Relaxed crystal structures

La(OH)2F (P21/m), relaxed in r2SCAN:
{"group": "P2_1/m", "cell": {"a": 6.366, "b": 3.856, "c": 6.495, "beta": 120.26}, "sites": [["La", "2e", 0.1618, 0.25, 0.3274], ["O", "2e", 0.1083, 0.25, 0.9171], ["O", "2e", 0.8046, 0.25, 0.3919], ["H", "2e", 0.2435, 0.25, 0.89], ["H", "2e", 0.6413, 0.25, 0.258], ["F", "2e", 0.5791, 0.25, 0.6806]]}

La3In2Al3O12 (Ia-3d), relaxed in r2SCAN:
{"group": "Ia-3d", "cell": {"a": 12.822}, "sites": [["La", "24c", 0.125, 0, 0.25], ["In", "16a", 0, 0, 0], ["Al", "24d", 0.375, 0, 0.25], ["O", "96h", 0.9648, 0.0529, 0.1575]]}

CaLaMgSbO6 (Pc), relaxed in r2SCAN:
{"group": "Pn", "cell": {"a": 5.544, "b": 5.632, "c": 7.887, "beta": 90.07}, "sites": [["La", "2a", 0.99, 0.7864, 0.25], ["Ca", "2a", 0.0104, 0.7036, 0.7487], ["Mg", "2a", 0.4985, 0.7496, -0.0013], ["Sb", "2a", 0.4987, 0.7495, 0.5004], ["O", "2a", 0.0893, 0.2274, 0.2431], ["O", "2a", 0.7119, 0.0491, 0.0453], ["O", "2a", 0.6975, 0.0355, 0.451], ["O", "2a", 0.9177, 0.2778, 0.7557], ["O", "2a", 0.2813, 0.4568, 0.9571], ["O", "2a", 0.2944, 0.4671, 0.5446]]}

BaLaMgSbO6 (Pc), relaxed in PBEsol:
{"group": "Pn", "cell": {"a": 5.695, "b": 5.715, "c": 8.018, "beta": 89.9}, "sites": [["La", "2a", 0.996, 0.7839, 0.25], ["Ba", "2a", 0.0082, 0.7419, 0.7489], ["Mg", "2a", 0.5063, 0.7447, -0.0013], ["Sb", "2a", 0.5075, 0.7466, 0.4983], ["O", "2a", 0.0509, 0.2261, 0.2433], ["O", "2a", 0.7572, 0.0111, 0.0257], ["O", "2a", 0.7463, 0.0007, 0.4666], ["O", "2a", 0.9235, 0.2554, 0.755], ["O", "2a", 0.2822, 0.4635, 0.9574], ["O", "2a", 0.2985, 0.4727, 0.5392]]}

La2LuGa4AlO12 (I41/acd), relaxed in r2SCAN:
{"group": "I4_1/acd", "origin": 2, "cell": {"a": 12.498, "c": 12.366}, "sites": [["La", "16e", 0.1233, 0, 0.25], ["Lu", "8b", 0, 0.25, 0.125], ["Ga", "16c", 0, 0, 0], ["Ga", "16e", 0.3753, 0, 0.25], ["Al", "8a", 0, 0.25, 0.375], ["O", "32g", 0.9677, 0.0576, 0.1476], ["O", "32g", 0.1477, 0.9687, 0.0515], ["O", "32g", 0.045, 0.153, 0.9709]]}

SrLaMgSbO6 (Pc), relaxed in r2SCAN:
{"group": "Pn", "cell": {"a": 5.634, "b": 5.649, "c": 7.961, "beta": 89.98}, "sites": [["La", "2a", 0.993, 0.7822, 0.25], ["Sr", "2a", 0.0057, 0.7274, 0.7492], ["Mg", "2a", 0.5007, 0.7474, 0.9987], ["Sb", "2a", 0.5012, 0.7479, 0.499], ["O", "2a", 0.0639, 0.2323, 0.2429], ["O", "2a", 0.7325, 0.0307, 0.0331], ["O", "2a", 0.7206, 0.0183, 0.4617], ["O", "2a", 0.9229, 0.2617, 0.7553], ["O", "2a", 0.279, 0.4605, 0.9593], ["O", "2a", 0.2942, 0.4696, 0.5383]]}

La2LuGa4AlO12 (Ibca), relaxed in r2SCAN:
{"group": "Ibca", "cell": {"a": 12.459, "b": 12.457, "c": 12.412}, "sites": [["La", "8c", 0.124, 0, 0.25], ["La", "8d", 0.25, 0.1266, 0], ["Lu", "8e", 0, 0.25, 0.1241], ["Al", "8a", 0, 0, 0], ["Ga", "8b", 0.25, 0.25, 0.25], ["Ga", "8c", 0.377, 0, 0.25], ["Ga", "8d", 0.25, 0.3765, 0], ["Ga", "8e", 0, 0.25, 0.3761], ["O", "16f", 0.9685, 0.0521, 0.1442], ["O", "16f", 0.1442, 0.969, 0.0492], ["O", "16f", 0.0448, 0.1481, 0.9759], ["O", "16f", 0.1931, 0.7166, 0.3979], ["O", "16f", 0.283, 0.8973, 0.3022], ["O", "16f", 0.0987, 0.7975, 0.2257]]}
